Relaxed surfaces of Nd2NiRuO6 (P21/c)

Miller indices refer to the conventional cell with roughly a = 5.4 Å, b = 5.8 Å, c = 9.5 Å, beta = 124.6°. A slab's termination, or an adsorbate's site, needn't be the most stable one. Unless it was free, the lattice is the bulk crystal's, which may come from another functional.

A (010) slab (16 Nd, 8 Ni, 48 O and 8 Ru atoms), relaxed in r2SCAN:
80
Lattice="9.4009 0 0 3.1422 8.7764 0 0 0 26.5787" pbc="T T F"
O 4.008 0.673 7.944
O 10.279 5.061 7.944
O 7.45 2.977 7.992
O 4.32 7.365 7.992
Nd 6.279 1.12 8.576
Nd 3.149 5.508 8.576
O 1.324 1.467 8.704
O 7.596 5.855 8.704
Ru 3.106 2.027 8.971
O 4.904 2.935 9.04
Ni 6.435 4.291 8.999
Ru 9.377 6.415 8.971
O 11.175 7.323 9.04
Ni 3.306 8.679 8.999
Nd 9.321 3.319 9.228
Nd 6.191 7.707 9.228
O 8.14 1.125 10.104
O 2.476 3.73 10.091
O 5.011 5.513 10.104
O 8.748 8.119 10.091
O 3.422 1.26 10.729
O 9.693 5.648 10.729
O 7.158 3.796 10.759
O 4.028 8.184 10.759
Nd 4.598 3.457 11.405
Nd 10.869 7.845 11.405
O 9.651 2.9 11.648
O 6.521 7.288 11.648
Ni 4.698 0.01 11.793
Ru 7.833 2.225 11.822
Ni 10.969 4.398 11.793
Ru 4.704 6.613 11.822
O 5.985 1.574 11.939
O 2.856 5.962 11.939
Nd 1.606 1.051 12.294
Nd 7.878 5.439 12.294
O 8.484 0.699 13.001
O 2.836 3.289 13.029
O 5.355 5.087 13.001
O 9.107 7.677 13.029
O 3.784 0.699 13.578
O 7.536 3.289 13.55
O 10.055 5.087 13.578
O 4.407 7.677 13.55
Nd 6.307 1.051 14.284
Nd 3.178 5.439 14.284
O 1.285 1.574 14.639
O 7.556 5.962 14.639
Ni 9.398 0.01 14.785
Ru 3.132 2.225 14.757
Ni 6.269 4.398 14.785
Ru 9.404 6.613 14.757
O 4.95 2.9 14.931
O 11.222 7.288 14.931
Nd 9.298 3.457 15.173
Nd 6.169 7.845 15.173
O 8.122 1.26 15.849
O 2.457 3.796 15.82
O 4.993 5.648 15.849
O 8.729 8.184 15.82
O 3.44 1.125 16.474
O 7.177 3.73 16.488
O 9.711 5.513 16.474
O 4.047 8.119 16.488
Nd 4.62 3.319 17.351
Nd 10.892 7.707 17.351
O 9.604 2.935 17.538
O 6.475 7.323 17.538
Ru 7.806 2.027 17.608
Ni 1.735 4.291 17.579
Ru 4.677 6.415 17.608
Ni 8.007 8.679 17.579
O 6.025 1.467 17.875
O 2.895 5.855 17.875
Nd 1.578 1.12 18.003
Nd 7.85 5.508 18.003
O 8.708 0.673 18.635
O 2.749 2.977 18.587
O 5.579 5.061 18.635
O 9.021 7.365 18.587

A (010) slab with H added as an adsorbate (1 H, 16 Nd, 8 Ni, 48 O and 8 Ru atoms, net moment 1 μB), relaxed in r2SCAN with the first 40 atoms held:
81
Lattice="3.1422 8.7764 0 -9.4009 0 0 0 0 26.5787" pbc="T T F"
O -5.393 0.673 6.694
O -1.951 2.977 6.742
O 0.879 5.061 6.694
O -5.081 7.365 6.742
Nd -3.122 1.12 7.326
Nd -6.252 5.508 7.326
O -8.077 1.467 7.454
O -1.805 5.855 7.454
Ru -6.295 2.027 7.721
Ni -2.965 4.291 7.749
Ru -0.024 6.415 7.721
Ni -6.095 8.679 7.749
O -4.497 2.935 7.79
O 1.774 7.323 7.79
Nd -0.08 3.319 7.978
Nd -3.21 7.707 7.978
O -6.925 3.73 8.841
O -0.653 8.119 8.841
O -1.261 1.125 8.854
O -4.39 5.513 8.854
O -5.979 1.26 9.479
O -2.243 3.796 9.509
O 0.292 5.648 9.479
O -5.373 8.184 9.509
Nd -4.803 3.457 10.155
Nd 1.469 7.845 10.155
O 0.25 2.9 10.398
O -2.879 7.288 10.398
Ni -4.703 0.01 10.543
Ni 1.568 4.398 10.543
Ru -1.568 2.225 10.572
Ru -4.697 6.613 10.572
O -3.416 1.574 10.689
O -6.545 5.962 10.689
Nd -7.794 1.051 11.044
Nd -1.523 5.439 11.044
O -0.917 0.699 11.751
O -6.565 3.289 11.779
O -4.046 5.087 11.751
O -0.294 7.677 11.779
O -5.625 0.701 12.343
O -1.879 3.284 12.317
O 0.629 5.076 12.343
O -4.982 7.676 12.293
Nd -6.236 5.419 13.03
Nd -3.059 1.068 13.063
O -8.123 1.594 13.408
O -1.856 5.978 13.379
Ni -0.015 0.024 13.475
Ru -6.274 2.226 13.511
Ni -3.166 4.424 13.531
Ru -0.002 6.623 13.515
O 1.834 7.271 13.64
O -4.468 2.913 13.694
Nd -3.247 7.837 13.925
Nd -0.144 3.448 13.95
O -1.215 1.182 14.593
O -6.996 3.799 14.588
O -4.443 5.662 14.605
O -0.61 8.194 14.615
O -5.987 1.119 15.236
O -2.298 3.776 15.251
O 0.284 5.614 15.266
O -5.367 8.125 15.266
Nd 1.603 7.87 15.978
Nd -4.842 3.358 16.122
Ni -7.693 4.409 16.34
O -2.838 7.248 16.253
Ni -1.462 8.731 16.292
O 0.083 3.153 16.373
Ru -4.696 6.442 16.371
Ru -1.718 2.176 16.523
Nd -7.971 1.297 16.64
O -6.499 5.945 16.632
O -3.508 1.514 16.701
Nd -1.564 5.35 16.77
O -6.715 3.05 17.348
O -0.743 0.758 17.446
O -3.828 5.074 17.411
O -0.336 7.46 17.49
H -0.203 7.908 18.331

A (010) slab with H added as an adsorbate (1 H, 16 Nd, 8 Ni, 48 O and 8 Ru atoms, net moment 1 μB), relaxed in r2SCAN with the first 40 atoms held:
81
Lattice="3.1422 8.7764 0 -9.4009 0 0 0 0 26.5787" pbc="T T F"
O -5.393 0.673 6.694
O -1.951 2.977 6.742
O 0.879 5.061 6.694
O -5.081 7.365 6.742
Nd -3.122 1.12 7.326
Nd -6.252 5.508 7.326
O -8.077 1.467 7.454
O -1.805 5.855 7.454
Ru -6.295 2.027 7.721
Ni -2.965 4.291 7.749
Ru -0.024 6.415 7.721
Ni -6.095 8.679 7.749
O -4.497 2.935 7.79
O 1.774 7.323 7.79
Nd -0.08 3.319 7.978
Nd -3.21 7.707 7.978
O -6.925 3.73 8.841
O -0.653 8.119 8.841
O -1.261 1.125 8.854
O -4.39 5.513 8.854
O -5.979 1.26 9.479
O -2.243 3.796 9.509
O 0.292 5.648 9.479
O -5.373 8.184 9.509
Nd -4.803 3.457 10.155
Nd 1.469 7.845 10.155
O 0.25 2.9 10.398
O -2.879 7.288 10.398
Ni -4.703 0.01 10.543
Ni 1.568 4.398 10.543
Ru -1.568 2.225 10.572
Ru -4.697 6.613 10.572
O -3.416 1.574 10.689
O -6.545 5.962 10.689
Nd -7.794 1.051 11.044
Nd -1.523 5.439 11.044
O -0.917 0.699 11.751
O -6.565 3.289 11.779
O -4.046 5.087 11.751
O -0.294 7.677 11.779
O -5.625 0.69 12.327
O -1.864 3.288 12.297
O 0.651 5.093 12.329
O -4.999 7.673 12.314
Nd -3.091 1.053 13.034
Nd -6.207 5.438 13.054
O -8.133 1.577 13.382
O -1.835 5.964 13.39
Ni -0.009 0.026 13.538
Ru -6.28 2.215 13.502
Ni -3.154 4.406 13.526
Ru 0.012 6.621 13.506
O -4.46 2.884 13.662
O 1.829 7.299 13.694
Nd -0.111 3.464 13.926
Nd -3.223 7.826 13.906
O -1.279 1.28 14.606
O -6.964 3.78 14.56
O -4.426 5.556 14.635
O -0.671 8.191 14.569
O -5.978 1.13 15.223
O -2.243 3.749 15.244
O 0.313 5.523 15.225
O -5.331 8.12 15.265
Nd -4.799 3.352 16.056
Nd 1.493 7.718 16.121
O 0.191 2.972 16.305
Ni -7.665 4.309 16.316
O -2.905 7.349 16.258
Ni -1.401 8.705 16.318
Ru -1.616 2.054 16.362
Ru -4.717 6.544 16.427
O -3.4 1.498 16.612
O -6.502 5.872 16.571
Nd -1.539 5.521 16.732
Nd -7.83 1.155 16.793
O -6.65 3.008 17.334
O -0.387 7.378 17.327
O -0.725 0.716 17.386
O -3.875 5.142 17.359
H -4.977 7.525 17.737

A (010) slab (16 Nd, 8 Ni, 48 O and 8 Ru atoms, net moment 2 μB), relaxed in r2SCAN with the first 40 atoms held:
80
Lattice="3.1422 8.7764 0 -9.4009 0 0 0 0 26.5787" pbc="T T F"
O -5.393 0.673 6.694
O -1.951 2.977 6.742
O 0.879 5.061 6.694
O -5.081 7.365 6.742
Nd -3.122 1.12 7.326
Nd -6.252 5.508 7.326
O -8.077 1.467 7.454
O -1.805 5.855 7.454
Ru -6.295 2.027 7.721
Ni -2.965 4.291 7.749
Ru -0.024 6.415 7.721
Ni -6.095 8.679 7.749
O -4.497 2.935 7.79
O 1.774 7.323 7.79
Nd -0.08 3.319 7.978
Nd -3.21 7.707 7.978
O -6.925 3.73 8.841
O -0.653 8.119 8.841
O -1.261 1.125 8.854
O -4.39 5.513 8.854
O -5.979 1.26 9.479
O -2.243 3.796 9.509
O 0.292 5.648 9.479
O -5.373 8.184 9.509
Nd -4.803 3.457 10.155
Nd 1.469 7.845 10.155
O 0.25 2.9 10.398
O -2.879 7.288 10.398
Ni -4.703 0.01 10.543
Ni 1.568 4.398 10.543
Ru -1.568 2.225 10.572
Ru -4.697 6.613 10.572
O -3.416 1.574 10.689
O -6.545 5.962 10.689
Nd -7.794 1.051 11.044
Nd -1.523 5.439 11.044
O -0.917 0.699 11.751
O -6.565 3.289 11.779
O -4.046 5.087 11.751
O -0.294 7.677 11.779
O -5.622 0.708 12.33
O -1.869 3.284 12.322
O 0.64 5.074 12.329
O -4.987 7.675 12.293
Nd -6.223 5.432 13.033
Nd -3.075 1.056 13.057
O -8.114 1.579 13.404
O -1.861 5.966 13.388
Ni -0.025 0.003 13.498
Ru -6.264 2.232 13.507
Ni -3.147 4.42 13.542
Ru -0.007 6.612 13.501
O -4.451 2.915 13.694
O 1.816 7.264 13.651
Nd -0.099 3.448 13.92
Nd -3.24 7.856 13.923
O -1.25 1.123 14.608
O -6.965 3.799 14.576
O -4.414 5.661 14.603
O -0.683 8.179 14.564
O -5.972 1.14 15.226
O 0.3 5.535 15.22
O -5.364 8.118 15.245
O -2.226 3.721 15.276
Nd -4.811 3.349 16.121
Nd 1.5 7.757 16.053
O 0.152 3.059 16.339
Ni -7.681 4.346 16.333
O -2.92 7.351 16.285
Ni -1.397 8.721 16.318
Ru -1.63 2.172 16.425
Ru -4.72 6.437 16.362
O -3.417 1.518 16.608
O -6.506 5.888 16.622
Nd -7.873 1.188 16.687
Nd -1.525 5.588 16.782
O -6.685 3.005 17.335
O -0.362 7.42 17.335
O -0.759 0.764 17.361
O -3.81 5.089 17.386

A (010) slab with O2H added as an adsorbate (1 H, 16 Nd, 8 Ni, 50 O and 8 Ru atoms, net moment 1 μB), relaxed in r2SCAN with the first 40 atoms held:
83
Lattice="3.1422 8.7764 0 -9.4009 0 0 0 0 26.5787" pbc="T T F"
O -5.393 0.673 6.694
O -1.951 2.977 6.742
O 0.879 5.061 6.694
O -5.081 7.365 6.742
Nd -3.122 1.12 7.326
Nd -6.252 5.508 7.326
O -8.077 1.467 7.454
O -1.805 5.855 7.454
Ru -6.295 2.027 7.721
Ni -2.965 4.291 7.749
Ru -0.024 6.415 7.721
Ni -6.095 8.679 7.749
O -4.497 2.935 7.79
O 1.774 7.323 7.79
Nd -0.08 3.319 7.978
Nd -3.21 7.707 7.978
O -6.925 3.73 8.841
O -0.653 8.119 8.841
O -1.261 1.125 8.854
O -4.39 5.513 8.854
O -5.979 1.26 9.479
O -2.243 3.796 9.509
O 0.292 5.648 9.479
O -5.373 8.184 9.509
Nd -4.803 3.457 10.155
Nd 1.469 7.845 10.155
O 0.25 2.9 10.398
O -2.879 7.288 10.398
Ni -4.703 0.01 10.543
Ni 1.568 4.398 10.543
Ru -1.568 2.225 10.572
Ru -4.697 6.613 10.572
O -3.416 1.574 10.689
O -6.545 5.962 10.689
Nd -7.794 1.051 11.044
Nd -1.523 5.439 11.044
O -0.917 0.699 11.751
O -6.565 3.289 11.779
O -4.046 5.087 11.751
O -0.294 7.677 11.779
O -5.613 0.707 12.331
O -1.87 3.277 12.315
O 0.652 5.084 12.32
O -4.994 7.679 12.294
Nd -3.098 1.049 13.046
Nd -6.214 5.446 13.036
O -8.109 1.579 13.377
O -1.858 5.959 13.377
Ni -0.02 0.017 13.522
Ru -6.26 2.237 13.512
Ni -3.136 4.407 13.545
Ru -0.011 6.602 13.504
O -4.444 2.911 13.715
O 1.806 7.277 13.664
Nd -0.078 3.456 13.891
Nd -3.236 7.853 13.925
O -6.941 3.808 14.563
O -4.392 5.685 14.59
O -0.703 8.163 14.556
O -1.32 1.162 14.66
O -5.958 1.135 15.224
O 0.28 5.512 15.233
O -5.377 8.148 15.215
O -2.183 3.711 15.255
Nd 1.453 7.704 16.068
O 0.256 2.899 16.209
Nd -4.761 3.299 16.17
Ni -7.67 4.279 16.317
Ru -4.767 6.451 16.341
O -2.97 7.396 16.329
Ni -1.395 8.689 16.315
Ru -1.546 2.105 16.364
O -3.34 1.452 16.557
O -6.542 5.864 16.59
Nd -7.787 1.069 16.76
Nd -1.585 5.531 16.821
O -0.725 0.696 17.334
O -6.66 2.958 17.332
O -3.89 5.13 17.361
O -0.395 7.402 17.354
O -1.685 3.3 17.989
O -2.8 3.01 18.854
H -2.6 2.093 19.1

A (010) slab with O2H added as an adsorbate (1 H, 16 Nd, 8 Ni, 50 O and 8 Ru atoms, net moment 1 μB), relaxed in r2SCAN with the first 40 atoms held:
83
Lattice="3.1422 8.7764 0 -9.4009 0 0 0 0 26.5787" pbc="T T F"
O -5.393 0.673 6.694
O -1.951 2.977 6.742
O 0.879 5.061 6.694
O -5.081 7.365 6.742
Nd -3.122 1.12 7.326
Nd -6.252 5.508 7.326
O -8.077 1.467 7.454
O -1.805 5.855 7.454
Ru -6.295 2.027 7.721
Ni -2.965 4.291 7.749
Ru -0.024 6.415 7.721
Ni -6.095 8.679 7.749
O -4.497 2.935 7.79
O 1.774 7.323 7.79
Nd -0.08 3.319 7.978
Nd -3.21 7.707 7.978
O -6.925 3.73 8.841
O -0.653 8.119 8.841
O -1.261 1.125 8.854
O -4.39 5.513 8.854
O -5.979 1.26 9.479
O -2.243 3.796 9.509
O 0.292 5.648 9.479
O -5.373 8.184 9.509
Nd -4.803 3.457 10.155
Nd 1.469 7.845 10.155
O 0.25 2.9 10.398
O -2.879 7.288 10.398
Ni -4.703 0.01 10.543
Ni 1.568 4.398 10.543
Ru -1.568 2.225 10.572
Ru -4.697 6.613 10.572
O -3.416 1.574 10.689
O -6.545 5.962 10.689
Nd -7.794 1.051 11.044
Nd -1.523 5.439 11.044
O -0.917 0.699 11.751
O -6.565 3.289 11.779
O -4.046 5.087 11.751
O -0.294 7.677 11.779
O -5.617 0.701 12.33
O -1.868 3.28 12.313
O 0.653 5.084 12.323
O -4.992 7.677 12.301
Nd -6.218 5.451 13.035
Nd -3.086 1.047 13.053
O -8.113 1.577 13.384
O -1.857 5.961 13.381
Ni -0.016 0.017 13.53
Ru -6.263 2.232 13.504
Ni -3.133 4.407 13.536
Ru -0.008 6.606 13.502
O -4.445 2.908 13.684
O 1.81 7.285 13.666
Nd -0.086 3.451 13.899
Nd -3.234 7.852 13.929
O -6.938 3.807 14.56
O -4.403 5.66 14.61
O -0.704 8.164 14.559
O -1.311 1.177 14.675
O -5.96 1.139 15.221
O -2.196 3.721 15.243
O 0.3 5.516 15.219
O -5.359 8.139 15.23
Nd -4.774 3.315 16.106
Nd 1.468 7.724 16.072
O 0.237 2.943 16.238
Ni -7.666 4.308 16.313
O -2.967 7.39 16.342
Ni -1.391 8.697 16.321
Ru -1.568 2.126 16.399
Ru -4.748 6.459 16.352
O -3.353 1.471 16.537
O -6.522 5.88 16.605
Nd -7.796 1.123 16.761
Nd -1.549 5.534 16.792
O -0.716 0.716 17.324
O -6.652 2.993 17.32
O -0.383 7.407 17.336
O -3.866 5.095 17.387
O -1.729 3.354 17.994
H -3.401 3.978 18.605
O -2.873 3.175 18.842

A (010) slab with O2H added as an adsorbate (1 H, 16 Nd, 8 Ni, 50 O and 8 Ru atoms, net moment 1 μB), relaxed in r2SCAN with the first 40 atoms held:
83
Lattice="3.1422 8.7764 0 -9.4009 0 0 0 0 26.5787" pbc="T T F"
O -5.393 0.673 6.694
O -1.951 2.977 6.742
O 0.879 5.061 6.694
O -5.081 7.365 6.742
Nd -3.122 1.12 7.326
Nd -6.252 5.508 7.326
O -8.077 1.467 7.454
O -1.805 5.855 7.454
Ru -6.295 2.027 7.721
Ni -2.965 4.291 7.749
Ru -0.024 6.415 7.721
Ni -6.095 8.679 7.749
O -4.497 2.935 7.79
O 1.774 7.323 7.79
Nd -0.08 3.319 7.978
Nd -3.21 7.707 7.978
O -6.925 3.73 8.841
O -0.653 8.119 8.841
O -1.261 1.125 8.854
O -4.39 5.513 8.854
O -5.979 1.26 9.479
O -2.243 3.796 9.509
O 0.292 5.648 9.479
O -5.373 8.184 9.509
Nd -4.803 3.457 10.155
Nd 1.469 7.845 10.155
O 0.25 2.9 10.398
O -2.879 7.288 10.398
Ni -4.703 0.01 10.543
Ni 1.568 4.398 10.543
Ru -1.568 2.225 10.572
Ru -4.697 6.613 10.572
O -3.416 1.574 10.689
O -6.545 5.962 10.689
Nd -7.794 1.051 11.044
Nd -1.523 5.439 11.044
O -0.917 0.699 11.751
O -6.565 3.289 11.779
O -4.046 5.087 11.751
O -0.294 7.677 11.779
O -5.614 0.702 12.33
O -1.869 3.276 12.314
O 0.655 5.09 12.321
O -4.993 7.678 12.298
Nd -3.101 1.041 13.046
Nd -6.211 5.452 13.036
O -8.109 1.576 13.371
O -1.858 5.959 13.38
Ni -0.022 0.017 13.528
Ru -6.26 2.237 13.504
Ni -3.128 4.405 13.544
Ru -0.011 6.603 13.51
O -4.438 2.909 13.694
O 1.805 7.279 13.668
Nd -0.075 3.455 13.88
Nd -3.235 7.853 13.935
O -6.926 3.811 14.561
O -4.388 5.676 14.602
O -0.708 8.164 14.566
O -1.349 1.139 14.685
O -5.945 1.14 15.215
O 0.282 5.507 15.239
O -5.377 8.142 15.212
O -2.169 3.708 15.255
O 0.291 2.838 16.146
Nd -4.778 3.319 16.126
Nd 1.455 7.7 16.079
Ni -7.682 4.26 16.317
Ni -1.382 8.722 16.329
Ru -1.521 2.105 16.374
Ru -4.773 6.448 16.351
O -2.993 7.426 16.358
O -3.338 1.507 16.605
O -6.547 5.854 16.6
Nd -7.753 1.042 16.771
Nd -1.591 5.541 16.823
O -0.696 0.702 17.333
O -6.651 2.948 17.329
O -3.902 5.12 17.378
O -0.397 7.424 17.351
O -1.77 3.328 17.998
O -0.513 3.884 18.531
H -0.69 3.817 19.479
